Relaxed structures from a DFT study of the CsCl-type NiAl(110) / 11 atomic planes of Ta-terminated rock-salt TaN(111) / CsCl-type NiAl(110) junction

They can include metastable forms and reference structures, such as a clean host or a free molecule. Learned potentials proposed many of the starting structures, and made any amorphous part.

The stack (Al80N55Ni80Ta66), relaxed in r2SCAN under constraints:
281
Lattice="8.1417 0 0 0.1958 11.368 0 0 0 47" pbc="T T F"
Ni 2.035 0 6.5
Ni 6.106 0 6.5
Al 0.024 1.421 6.5
Al 4.095 1.421 6.5
Ni 2.084 2.842 6.5
Ni 6.155 2.842 6.5
Al 0.073 4.263 6.5
Al 4.144 4.263 6.5
Ni 2.133 5.684 6.5
Ni 6.204 5.684 6.5
Al 0.122 7.105 6.5
Al 4.193 7.105 6.5
Ni 2.182 8.526 6.5
Ni 6.253 8.526 6.5
Al 0.171 9.947 6.5
Al 4.242 9.947 6.5
Ni 0 0 8.53
Ni 4.071 0 8.53
Al 2.06 1.421 8.53
Al 6.131 1.421 8.53
Ni 0.049 2.842 8.53
Ni 4.12 2.842 8.53
Al 2.109 4.263 8.53
Al 6.18 4.263 8.53
Ni 0.098 5.684 8.53
Ni 4.169 5.684 8.53
Al 2.158 7.105 8.53
Al 6.229 7.105 8.53
Ni 0.147 8.526 8.53
Ni 4.218 8.526 8.53
Al 2.207 9.947 8.53
Al 6.278 9.947 8.53
Al 0.03 1.377 10.535
Al 4.081 1.404 10.537
Ni 6.156 2.826 10.509
Al 0.08 4.263 10.525
Al 4.131 4.295 10.523
Ni 6.205 5.743 10.511
Ni 6.282 11.31 10.52
Ni 2.089 2.831 10.595
Ni 2.105 5.71 10.579
Al 4.181 7.125 10.574
Al 8.263 7.134 10.567
Ni 2.172 8.534 10.565
Ni 6.25 8.54 10.586
Al 0.172 9.941 10.592
Al 4.227 9.931 10.576
Ni 2.24 11.343 10.597
Al 6.188 4.339 12.443
Al 6.104 1.317 12.474
Ni 8.163 2.78 12.479
Ni 4.147 2.886 12.481
Ni 0.098 5.685 12.536
Al 2.121 4.257 12.612
Ni 4.157 5.718 12.579
Al 2.167 7.099 12.649
Al 6.236 7.119 12.635
Ni 4.213 8.537 12.642
Ni 8.33 11.339 12.649
Ni 4.233 11.355 12.594
Al 2.036 1.441 12.652
Ni 8.277 8.536 12.662
Al 2.177 9.946 12.69
Al 6.26 9.934 12.676
Ni 6.139 2.837 14.196
Al 8.179 4.1 14.446
Al 4.08 1.623 14.501
Al 4.311 4.321 14.578
Ni 6.371 5.605 14.635
Al 0.222 6.943 14.605
Al 4.066 10.052 14.646
Ni 5.919 0.047 14.704
Al 7.991 1.393 14.652
Al 4.268 7.112 14.661
Al 0.201 9.939 14.722
Ni 2.068 2.952 14.817
Ni 2.209 5.539 14.784
Ni 2.153 8.365 14.8
Ni 6.304 8.508 14.789
Ni 2.002 0.321 14.884
Ta 6.365 2.865 16.669
Ta 4.15 0.577 16.922
Ta 0.433 5.016 16.892
Ta 5.532 5.983 16.936
Ta 2.084 10.041 16.882
Ta 3.267 3.913 17.02
Ta 2.671 6.999 16.953
Ta 7.876 8.104 16.973
Ta 4.922 8.969 16.962
Ta 7.226 11.119 17.018
Ta 1.111 1.836 17.051
N 3.02 2.055 18.018
N 5.162 4.114 18.03
N 7.316 6.279 18.13
N 5.724 1.345 18.15
N 7.919 3.351 18.183
N 1.505 8.355 18.177
N 6.675 9.375 18.2
N 0.881 11.333 18.163
N 2.046 5.402 18.292
N 3.636 10.413 18.308
N 4.353 7.431 18.353
Ta 7.56 1.487 19.264
Ta 1.668 3.536 19.322
Ta 5.497 10.828 19.271
Ta 3.949 5.586 19.35
Ta 2.238 0.645 19.468
Ta 4.456 2.635 19.503
Ta 6.632 4.677 19.5
Ta 0.793 6.769 19.547
Ta 6.262 7.662 19.469
Ta 0.315 9.676 19.481
Ta 3.012 8.787 19.671
N 4.097 0.744 20.537
N 6.356 2.782 20.579
N 0.417 4.864 20.556
N 2.706 6.878 20.614
N 4.917 9.136 20.654
N 7.164 11.228 20.656
N 0.959 1.967 20.779
N 3.19 4.136 20.785
N 5.451 6.193 20.837
N 1.889 10.373 20.841
N 7.65 8.334 20.958
Ta 2.919 2.242 21.819
Ta 5.115 4.299 21.913
Ta 7.378 6.415 21.924
Ta 1.451 8.471 21.944
Ta 5.624 1.217 22.01
Ta 7.843 3.457 22.049
Ta 3.781 10.566 22.013
Ta 1.939 5.465 22.069
Ta 4.165 7.542 22.1
Ta 6.436 9.688 22.13
Ta 0.367 0.271 22.182
N 1.642 3.547 22.991
N 3.846 5.644 23.134
N 6.071 7.767 23.141
N 2.207 0.658 23.208
N 0.209 9.774 23.194
N 7.371 1.699 23.275
N 4.392 2.739 23.342
N 6.587 4.991 23.356
N 0.724 6.998 23.409
N 2.949 9.121 23.417
N 5.153 11.219 23.559
Ta 6.232 3.127 24.368
Ta 0.359 5.077 24.42
Ta 2.631 7.224 24.45
Ta 0.976 2.18 24.54
Ta 3.014 4.199 24.537
Ta 4.857 9.3 24.48
Ta 7.094 11.308 24.501
Ta 5.344 6.295 24.606
Ta 7.559 8.351 24.626
Ta 1.681 10.466 24.637
Ta 3.68 1.155 24.731
N 7.287 6.431 25.592
N 4.906 4.393 25.709
N 1.345 8.573 25.714
N 5.641 1.43 25.771
N 3.605 10.629 25.765
N 7.773 3.537 25.894
N 1.878 5.629 25.896
N 4.09 7.888 25.936
N 0.244 0.615 25.971
N 2.503 2.654 26.013
N 6.378 9.901 25.994
Ta 3.784 5.978 26.879
Ta 2.144 0.762 27.047
Ta 6.003 7.997 27.003
Ta 4.362 2.752 27.083
Ta 6.481 5.089 27.069
Ta 0.534 7.103 27.081
Ta 8.306 10.088 27.05
Ta 2.847 9.179 27.2
Ta 5.128 11.23 27.228
Ta 7.182 1.91 27.287
Ta 1.299 3.938 27.279
N 3.16 4.352 28.242
N 2.443 7.334 28.198
N 0.121 5.39 28.35
N 4.75 9.364 28.259
N 6.822 0.047 28.367
N 0.876 2.052 28.4
N 5.915 3.432 28.388
N 5.291 6.41 28.373
N 7.621 8.486 28.42
N 3.58 1.342 28.532
N 1.634 10.651 28.52
Ta 5.489 1.561 29.499
Ta 7.711 3.646 29.532
Ta 3.529 10.852 29.53
Ta 2.45 2.82 29.628
Ta 1.874 5.796 29.588
Ta 7.062 6.661 29.578
Ta 4.125 7.766 29.597
Ta 1.264 8.783 29.614
Ta 4.712 4.725 29.668
Ta 6.363 9.749 29.658
Ta 0.235 0.532 29.881
Ni 4.532 0.446 31.733
Ni 4.599 3.077 31.667
Ni 0.681 3.351 31.846
Al 6.596 4.827 31.828
Ni 0.492 6.258 31.762
Ni 4.643 6.4 31.75
Ni 4.587 9.226 31.766
Al 6.751 2.005 31.898
Al 2.73 4.714 31.904
Al 2.528 7.653 31.889
Al 6.574 7.822 31.945
Ni 0.425 9.16 31.915
Al 2.521 1.775 32.049
Al 2.485 10.444 31.972
Al 6.759 10.666 32.104
Ni 0.462 0.561 32.354
Al 4.565 1.956 33.899
Ni 6.609 3.427 33.901
Al 0.537 4.832 33.874
Al 4.62 4.819 33.86
Ni 2.585 6.229 33.909
Ni 6.662 6.23 33.889
Al 0.561 7.647 33.915
Al 4.63 7.667 33.901
Al 4.676 10.509 33.938
Ni 2.564 3.411 33.956
Ni 2.64 9.047 33.971
Ni 6.699 9.081 34.014
Ni 2.454 0.512 34.069
Ni 6.58 0.618 34.072
Al 0.497 2.08 34.076
Al 0.609 10.426 34.107
Ni 0.447 0.572 36.041
Ni 4.513 0.567 35.955
Al 2.522 1.993 36.013
Al 6.573 2.021 36.015
Ni 4.558 3.423 35.954
Ni 0.516 3.456 36.031
Al 2.571 4.835 35.974
Al 6.626 4.825 35.959
Ni 0.548 6.226 35.965
Ni 4.626 6.232 35.985
Al 2.617 7.641 35.977
Al 6.677 7.632 35.984
Ni 0.593 9.023 36.039
Ni 4.693 9.056 35.972
Al 2.667 10.471 36.027
Al 6.718 10.503 36.026
Ni 2.483 0.556 38.02
Ni 6.554 0.556 38.02
Al 0.472 1.977 38.02
Al 4.543 1.977 38.02
Ni 2.532 3.398 38.02
Ni 6.603 3.398 38.02
Al 0.521 4.819 38.02
Al 4.592 4.819 38.02
Ni 2.581 6.24 38.02
Ni 6.652 6.24 38.02
Al 0.57 7.661 38.02
Al 4.641 7.661 38.02
Ni 2.63 9.082 38.02
Ni 6.701 9.082 38.02
Al 0.619 10.503 38.02
Al 4.69 10.503 38.02
Ni 0.448 0.556 40.05
Ni 4.519 0.556 40.05
Al 2.508 1.977 40.05
Al 6.579 1.977 40.05
Ni 0.497 3.398 40.05
Ni 4.568 3.398 40.05
Al 2.557 4.819 40.05
Al 6.628 4.819 40.05
Ni 0.546 6.24 40.05
Ni 4.617 6.24 40.05
Al 2.606 7.661 40.05
Al 6.677 7.661 40.05
Ni 0.595 9.082 40.05
Ni 4.666 9.082 40.05
Al 2.655 10.503 40.05
Al 6.726 10.503 40.05

The stack (Al80N55Ni80Ta66), relaxed in r2SCAN under constraints:
281
Lattice="8.1417 0 0 0.1958 11.368 0 0 0 47" pbc="T T F"
Al 4.09 1.409 6.5
Al 8.161 1.409 6.5
Ni 2.079 2.83 6.5
Ni 6.15 2.83 6.5
Al 4.139 4.251 6.5
Al 8.21 4.251 6.5
Ni 2.128 5.672 6.5
Ni 6.199 5.672 6.5
Al 4.188 7.093 6.5
Al 8.259 7.093 6.5
Ni 2.177 8.514 6.5
Ni 6.248 8.514 6.5
Al 4.237 9.935 6.5
Al 8.308 9.935 6.5
Ni 2.226 11.356 6.5
Ni 6.297 11.356 6.5
Al 2.055 1.409 8.53
Al 6.126 1.409 8.53
Ni 4.115 2.83 8.53
Ni 8.185 2.83 8.53
Al 2.104 4.251 8.53
Al 6.174 4.251 8.53
Ni 4.164 5.672 8.53
Ni 8.234 5.672 8.53
Al 2.153 7.093 8.53
Al 6.223 7.093 8.53
Ni 4.212 8.514 8.53
Ni 8.283 8.514 8.53
Al 2.202 9.935 8.53
Al 6.272 9.935 8.53
Ni 4.261 11.356 8.53
Ni 8.332 11.356 8.53
Ni 2.049 0.047 10.52
Ni 2.126 5.614 10.511
Al 4.2 7.062 10.524
Al 8.251 7.094 10.524
Ni 2.176 8.531 10.509
Al 4.251 9.952 10.537
Al 8.302 9.98 10.535
Ni 6.091 0.013 10.597
Al 4.104 1.425 10.576
Al 8.16 1.415 10.592
Ni 2.082 2.816 10.586
Ni 6.16 2.822 10.565
Al 4.151 4.231 10.574
Al 8.211 4.223 10.566
Ni 6.227 5.647 10.579
Ni 6.243 8.525 10.595
Al 2.142 7.017 12.443
Ni 8.233 5.671 12.536
Ni 4.183 8.471 12.481
Ni 0.167 8.577 12.479
Al 2.226 10.039 12.474
Ni 0 0.018 12.649
Ni 4.098 0.001 12.595
Ni 4.118 2.819 12.642
Al 2.095 4.238 12.635
Al 6.164 4.258 12.649
Ni 4.173 5.638 12.579
Al 6.21 7.1 12.612
Al 2.071 1.422 12.677
Al 6.154 1.41 12.69
Ni 0.054 2.821 12.661
Al 6.294 9.915 12.652
Ni 2.191 8.52 14.196
Al 0.152 7.257 14.445
Al 4.251 9.733 14.503
Al 4.263 1.305 14.646
Al 8.107 4.413 14.605
Ni 1.959 5.751 14.635
Al 4.018 7.035 14.578
Al 8.13 1.419 14.722
Al 4.062 4.245 14.661
Al 0.339 9.964 14.652
Ni 2.412 11.309 14.704
Ni 2.026 2.848 14.789
Ni 6.176 2.992 14.8
Ni 6.121 5.818 14.784
Ni 6.264 8.405 14.817
Ni 6.329 11.037 14.883
Ta 1.967 8.495 16.669
Ta 6.247 1.318 16.882
Ta 2.799 5.376 16.936
Ta 7.898 6.343 16.892
Ta 4.182 10.781 16.922
Ta 1.105 0.24 17.017
Ta 3.409 2.389 16.962
Ta 0.455 3.254 16.973
Ta 5.66 4.36 16.953
Ta 5.064 7.447 17.02
Ta 7.22 9.523 17.051
N 3.169 7.245 18.03
N 5.311 9.304 18.019
N 1.015 5.08 18.13
N 7.45 0.026 18.163
N 1.656 1.984 18.2
N 6.826 3.003 18.177
N 0.412 8.008 18.183
N 2.607 10.015 18.151
N 4.695 0.946 18.308
N 6.285 5.957 18.291
N 3.978 3.927 18.352
Ta 2.835 0.531 19.271
Ta 4.382 5.773 19.35
Ta 6.664 7.823 19.321
Ta 0.771 9.871 19.264
Ta 8.016 1.683 19.481
Ta 2.069 3.697 19.469
Ta 7.538 4.59 19.547
Ta 1.699 6.682 19.499
Ta 3.875 8.724 19.503
Ta 6.094 10.714 19.468
Ta 5.32 2.572 19.671
N 4.234 10.615 20.537
N 5.626 4.481 20.613
N 7.914 6.495 20.555
N 1.975 8.577 20.579
N 1.167 0.131 20.656
N 3.414 2.223 20.654
N 6.442 0.986 20.841
N 2.88 5.166 20.836
N 5.141 7.223 20.784
N 7.372 9.391 20.779
N 0.681 3.024 20.958
Ta 5.412 9.117 21.819
Ta 6.88 2.888 21.944
Ta 0.953 4.944 21.923
Ta 3.216 7.06 21.913
Ta 4.55 0.792 22.013
Ta 0.488 7.902 22.048
Ta 2.707 10.142 22.01
Ta 1.895 1.671 22.13
Ta 4.167 3.817 22.1
Ta 6.392 5.894 22.069
Ta 7.964 11.088 22.181
N 6.689 7.812 22.991
N 2.26 3.592 23.141
N 4.485 5.715 23.133
N 8.123 1.585 23.194
N 6.124 10.701 23.208
N 3.939 8.62 23.342
N 0.96 9.66 23.275
N 5.382 2.238 23.416
N 7.607 4.361 23.409
N 1.744 6.368 23.356
N 3.178 0.14 23.559
Ta 5.7 4.135 24.449
Ta 7.972 6.282 24.42
Ta 2.099 8.232 24.368
Ta 1.238 0.051 24.501
Ta 3.475 2.059 24.48
Ta 5.317 7.16 24.537
Ta 7.355 9.179 24.539
Ta 6.65 0.893 24.637
Ta 0.772 3.009 24.626
Ta 2.987 5.064 24.605
Ta 4.651 10.204 24.731
N 1.044 4.928 25.592
N 6.987 2.786 25.713
N 3.425 6.966 25.709
N 4.726 0.73 25.765
N 2.69 9.929 25.771
N 4.241 3.472 25.936
N 6.453 5.73 25.895
N 0.559 7.822 25.894
N 1.953 1.458 25.994
N 5.828 8.706 26.013
N 8.088 10.744 25.971
Ta 4.547 5.381 26.878
Ta 2.329 3.362 27.003
Ta 6.188 10.597 27.047
Ta 0.025 1.271 27.05
Ta 7.798 4.256 27.08
Ta 1.851 6.27 27.069
Ta 3.97 8.607 27.082
Ta 3.203 0.129 27.228
Ta 5.484 2.18 27.2
Ta 7.032 7.421 27.279
Ta 1.149 9.449 27.286
N 5.889 4.025 28.197
N 5.172 7.007 28.242
N 3.582 1.995 28.258
N 8.211 5.968 28.35
N 0.71 2.873 28.419
N 3.041 4.949 28.373
N 2.417 7.927 28.387
N 7.455 9.307 28.4
N 1.509 11.312 28.367
N 6.697 0.708 28.52
N 4.752 10.017 28.532
Ta 4.802 0.507 29.53
Ta 0.62 7.713 29.532
Ta 2.843 9.798 29.499
Ta 7.068 2.576 29.614
Ta 4.207 3.593 29.597
Ta 1.27 4.698 29.577
Ta 6.458 5.563 29.588
Ta 5.881 8.539 29.628
Ta 1.968 1.61 29.657
Ta 3.62 6.634 29.668
Ta 8.096 10.828 29.881
Ni 3.733 8.282 31.666
Ni 3.8 10.913 31.733
Ni 3.745 2.132 31.766
Ni 3.689 4.959 31.75
Ni 7.84 5.102 31.761
Al 1.736 6.532 31.827
Ni 7.65 8.008 31.846
Ni 7.907 2.199 31.915
Al 1.758 3.537 31.944
Al 5.804 3.706 31.889
Al 5.602 6.645 31.904
Al 1.581 9.354 31.898
Al 5.847 0.915 31.972
Al 5.811 9.584 32.049
Al 1.573 0.693 32.103
Ni 7.87 10.798 32.354
Al 3.656 0.85 33.937
Al 3.702 3.692 33.901
Al 7.771 3.712 33.915
Ni 1.67 5.129 33.888
Ni 5.748 5.131 33.908
Al 3.712 6.54 33.86
Al 7.795 6.527 33.873
Ni 1.724 7.932 33.901
Al 3.767 9.402 33.898
Ni 1.633 2.278 34.014
Ni 5.693 2.312 33.97
Ni 5.768 7.948 33.956
Al 7.724 0.933 34.107
Al 7.836 9.279 34.076
Ni 1.753 10.741 34.071
Ni 5.878 10.847 34.069
Al 1.616 0.856 36.025
Al 5.667 0.888 36.026
Ni 3.64 2.303 35.971
Ni 7.741 2.336 36.038
Al 1.657 3.727 35.983
Al 5.716 3.718 35.976
Ni 3.708 5.127 35.985
Ni 7.785 5.133 35.964
Al 1.707 6.534 35.958
Al 5.763 6.524 35.974
Ni 3.776 7.936 35.953
Ni 7.818 7.903 36.03
Al 1.761 9.338 36.015
Al 5.812 9.366 36.013
Ni 3.82 10.793 35.955
Ni 7.887 10.787 36.041
Al 3.644 0.856 38.02
Al 7.715 0.856 38.02
Ni 1.633 2.277 38.02
Ni 5.704 2.277 38.02
Al 3.693 3.698 38.02
Al 7.764 3.698 38.02
Ni 1.682 5.119 38.02
Ni 5.753 5.119 38.02
Al 3.742 6.54 38.02
Al 7.813 6.54 38.02
Ni 1.731 7.961 38.02
Ni 5.802 7.961 38.02
Al 3.791 9.382 38.02
Al 7.862 9.382 38.02
Ni 1.78 10.803 38.02
Ni 5.851 10.803 38.02
Al 1.609 0.856 40.05
Al 5.68 0.856 40.05
Ni 3.669 2.277 40.05
Ni 7.74 2.277 40.05
Al 1.658 3.698 40.05
Al 5.729 3.698 40.05
Ni 3.718 5.119 40.05
Ni 7.789 5.119 40.05
Al 1.707 6.54 40.05
Al 5.778 6.54 40.05
Ni 3.767 7.961 40.05
Ni 7.838 7.961 40.05
Al 1.756 9.382 40.05
Al 5.827 9.382 40.05
Ni 3.816 10.803 40.05
Ni 7.887 10.803 40.05

The stack (Al80N55Ni80Ta66), relaxed in r2SCAN under constraints:
281
Lattice="8.1417 0 0 0.1958 11.368 0 0 0 47" pbc="T T F"
Ni 2.035 0 6.5
Ni 6.106 0 6.5
Al 0.024 1.421 6.5
Al 4.095 1.421 6.5
Ni 2.084 2.842 6.5
Ni 6.155 2.842 6.5
Al 0.073 4.263 6.5
Al 4.144 4.263 6.5
Ni 2.133 5.684 6.5
Ni 6.204 5.684 6.5
Al 0.122 7.105 6.5
Al 4.193 7.105 6.5
Ni 2.182 8.526 6.5
Ni 6.253 8.526 6.5
Al 0.171 9.947 6.5
Al 4.242 9.947 6.5
Ni 0 0 8.53
Ni 4.071 0 8.53
Al 2.06 1.421 8.53
Al 6.131 1.421 8.53
Ni 0.049 2.842 8.53
Ni 4.12 2.842 8.53
Al 2.109 4.263 8.53
Al 6.18 4.263 8.53
Ni 0.098 5.684 8.53
Ni 4.169 5.684 8.53
Al 2.158 7.105 8.53
Al 6.229 7.105 8.53
Ni 0.147 8.526 8.53
Ni 4.218 8.526 8.53
Al 2.207 9.947 8.53
Al 6.278 9.947 8.53
Al 0.034 1.38 10.538
Al 4.085 1.404 10.54
Ni 6.159 2.824 10.508
Al 0.084 4.259 10.523
Al 4.136 4.295 10.524
Ni 6.209 5.741 10.51
Ni 6.287 11.314 10.524
Ni 2.096 2.832 10.594
Ni 2.108 5.708 10.577
Al 0.125 7.133 10.564
Al 4.186 7.128 10.573
Ni 2.177 8.536 10.565
Ni 6.259 8.543 10.585
Al 0.177 9.944 10.589
Al 4.233 9.934 10.58
Ni 2.244 11.345 10.594
Al 6.193 4.333 12.441
Al 6.113 1.326 12.482
Ni 8.177 2.785 12.486
Ni 4.157 2.887 12.483
Ni 8.238 5.677 12.527
Al 2.127 4.262 12.611
Ni 4.166 5.724 12.577
Al 2.174 7.096 12.645
Al 6.242 7.125 12.632
Ni 4.221 8.538 12.647
Ni 0.199 11.343 12.644
Ni 4.24 11.36 12.607
Al 2.047 1.443 12.652
Ni 0.146 8.536 12.65
Al 2.191 9.947 12.687
Al 6.269 9.939 12.675
Ni 6.14 2.843 14.214
Al 4.085 1.638 14.517
Al 8.177 4.104 14.46
Al 8.001 1.391 14.647
Al 4.311 4.334 14.571
Ni 6.364 5.608 14.616
Al 0.216 6.927 14.584
Ni 5.928 0.049 14.705
Al 4.28 7.118 14.67
Al 0.238 9.931 14.704
Al 4.079 10.04 14.653
Ni 2.072 2.964 14.809
Ni 2.217 5.545 14.792
Ni 2.141 8.332 14.799
Ni 6.316 8.538 14.798
Ni 2.022 0.326 14.882
Ta 6.416 2.835 16.684
Ta 4.2 0.559 16.921
Ta 0.464 5.028 16.902
Ta 5.543 5.974 16.922
Ta 2.131 10 16.874
Ta 1.164 1.837 17.016
Ta 3.294 3.903 17.021
Ta 2.666 6.989 16.968
Ta 7.912 8.081 16.95
Ta 4.944 8.961 16.986
Ta 7.259 11.037 17.001
N 0.76 0.023 18.041
N 3.022 2 18.048
N 5.206 4.1 18.027
N 7.343 6.281 18.144
N 5.782 1.297 18.166
N 7.97 3.292 18.189
N 6.672 9.265 18.237
N 2.119 5.36 18.307
N 4.392 7.357 18.331
N 1.452 8.394 18.267
N 3.659 10.414 18.32
Ta 7.604 1.418 19.336
Ta 1.703 3.496 19.312
Ta 5.552 10.803 19.271
Ta 4.021 5.519 19.399
Ta 0.227 9.92 19.434
Ta 2.238 0.573 19.517
Ta 4.477 2.622 19.467
Ta 6.693 4.643 19.506
Ta 6.249 7.531 19.51
Ta 0.821 6.717 19.597
Ta 3.112 8.671 19.604
N 4.154 0.72 20.548
N 6.353 2.766 20.569
N 0.452 4.801 20.592
N 2.735 6.822 20.642
N 4.932 9.159 20.715
N 1.987 10.118 20.658
N 0.982 2.062 20.778
N 3.239 4.035 20.81
N 7.802 8.28 20.814
N 7.099 11.229 20.79
N 5.463 6.144 20.903
Ta 0.696 0.2 21.867
Ta 2.893 2.175 21.921
Ta 5.165 4.285 21.915
Ta 7.407 6.352 21.91
Ta 5.616 1.34 22.049
Ta 1.543 8.376 21.958
Ta 3.609 10.618 22.029
Ta 7.854 3.343 22.068
Ta 1.956 5.416 22.067
Ta 4.193 7.512 22.1
Ta 6.527 9.494 22.184
N 7.516 1.45 23.112
N 1.635 3.54 23.134
N 0.266 9.845 23.137
N 3.862 5.618 23.159
N 6.116 7.646 23.18
N 5.373 10.929 23.269
N 2.14 0.645 23.403
N 4.432 2.845 23.36
N 6.687 4.872 23.381
N 0.771 6.951 23.406
N 3.031 9.041 23.427
Ta 4.023 0.995 24.357
Ta 6.356 2.978 24.44
Ta 0.451 5.075 24.474
Ta 2.694 7.149 24.473
Ta 4.932 9.151 24.491
Ta 7.136 11.241 24.512
Ta 0.863 2.114 24.582
Ta 3.141 4.139 24.629
Ta 5.383 6.206 24.626
Ta 7.655 8.316 24.62
Ta 1.711 10.292 24.673
N 5.085 4.346 25.637
N 2.746 2.21 25.725
N 7.31 6.456 25.73
N 3.645 10.629 25.749
N 5.616 1.331 25.825
N 1.426 8.43 25.763
N 0.419 0.373 25.883
N 7.814 3.669 25.899
N 1.955 5.69 25.948
N 4.196 7.726 25.972
N 6.395 9.771 25.992
Ta 7.436 1.82 26.937
Ta 1.587 3.774 26.943
Ta 4.299 2.959 27.029
Ta 3.856 5.848 27.033
Ta 8.31 9.918 27.024
Ta 2.18 0.57 27.105
Ta 6.527 4.972 27.141
Ta 6.073 7.87 27.074
Ta 0.704 6.996 27.227
Ta 2.946 9.074 27.206
Ta 5.192 11.055 27.269
N 6.889 0.077 28.221
N 6.156 3.134 28.21
N 0.288 5.131 28.232
N 3.876 1.226 28.303
N 0.955 2.097 28.272
N 2.578 7.199 28.349
N 3.207 4.209 28.396
N 4.768 9.192 28.376
N 5.344 6.389 28.513
N 7.527 8.491 28.494
N 1.645 10.468 28.498
Ta 7.256 6.587 29.518
Ta 1.244 8.654 29.525
Ta 3.485 10.821 29.538
Ta 5.603 1.529 29.555
Ta 2.636 2.41 29.589
Ta 7.883 3.502 29.571
Ta 5.005 4.516 29.619
Ta 1.944 5.464 29.638
Ta 6.348 9.933 29.62
Ta 0.276 0.492 29.666
Ta 4.13 7.651 29.855
Ni 4.236 1.959 31.743
Ni 0.272 2.164 31.741
Ni 0.194 4.95 31.748
Ni 0.335 7.532 31.733
Ni 0.389 10.169 31.656
Al 2.173 0.563 31.835
Ni 4.623 10.45 31.835
Al 6.474 0.456 31.888
Al 6.273 3.378 31.871
Ni 4.19 4.892 31.926
Al 2.552 9.106 31.892
Al 2.197 3.57 31.955
Al 6.243 6.164 31.97
Al 6.468 8.863 32.028
Al 2.374 6.394 32.077
Ni 4.414 7.655 32.323
Al 0.219 0.55 33.854
Al 4.281 0.558 33.866
Ni 2.263 1.961 33.888
Ni 6.329 1.958 33.893
Al 0.235 3.401 33.894
Al 4.309 3.372 33.908
Al 0.282 6.234 33.929
Al 0.362 9.054 33.889
Ni 2.406 10.521 33.895
Ni 6.506 10.507 33.936
Ni 2.312 4.821 34.012
Ni 6.384 4.772 33.963
Al 4.357 6.165 34.098
Ni 6.394 7.61 34.059
Ni 2.373 7.711 34.052
Al 4.437 9.17 34.058
Ni 0.309 7.664 35.946
Ni 0.357 10.519 35.946
Al 2.227 0.552 35.951
Al 6.313 0.563 35.961
Ni 0.227 1.96 35.975
Ni 4.287 1.953 35.955
Al 2.279 3.363 35.975
Al 6.36 3.368 35.966
Ni 0.296 4.787 35.962
Ni 4.337 4.755 36.029
Al 2.321 6.236 36.017
Al 6.411 6.2 36.016
Ni 4.388 7.672 36.032
Al 2.37 9.115 36.002
Al 6.461 9.093 36
Ni 4.455 10.55 36.016
Al 0.194 0.548 38.01
Al 4.265 0.548 38.01
Ni 2.254 1.969 38.01
Ni 6.325 1.969 38.01
Al 0.243 3.39 38.01
Al 4.314 3.39 38.01
Ni 2.303 4.811 38.01
Ni 6.374 4.811 38.01
Al 0.292 6.232 38.01
Al 4.363 6.232 38.01
Ni 2.352 7.653 38.01
Ni 6.423 7.653 38.01
Al 0.341 9.074 38.01
Al 4.412 9.074 38.01
Ni 2.401 10.495 38.01
Ni 6.471 10.495 38.01
Al 2.229 0.548 40.04
Al 6.3 0.548 40.04
Ni 0.218 1.969 40.04
Ni 4.289 1.969 40.04
Al 2.278 3.39 40.04
Al 6.349 3.39 40.04
Ni 0.267 4.811 40.04
Ni 4.338 4.811 40.04
Al 2.327 6.232 40.04
Al 6.398 6.232 40.04
Ni 0.316 7.653 40.04
Ni 4.387 7.653 40.04
Al 2.376 9.074 40.04
Al 6.447 9.074 40.04
Ni 0.365 10.495 40.04
Ni 4.436 10.495 40.04
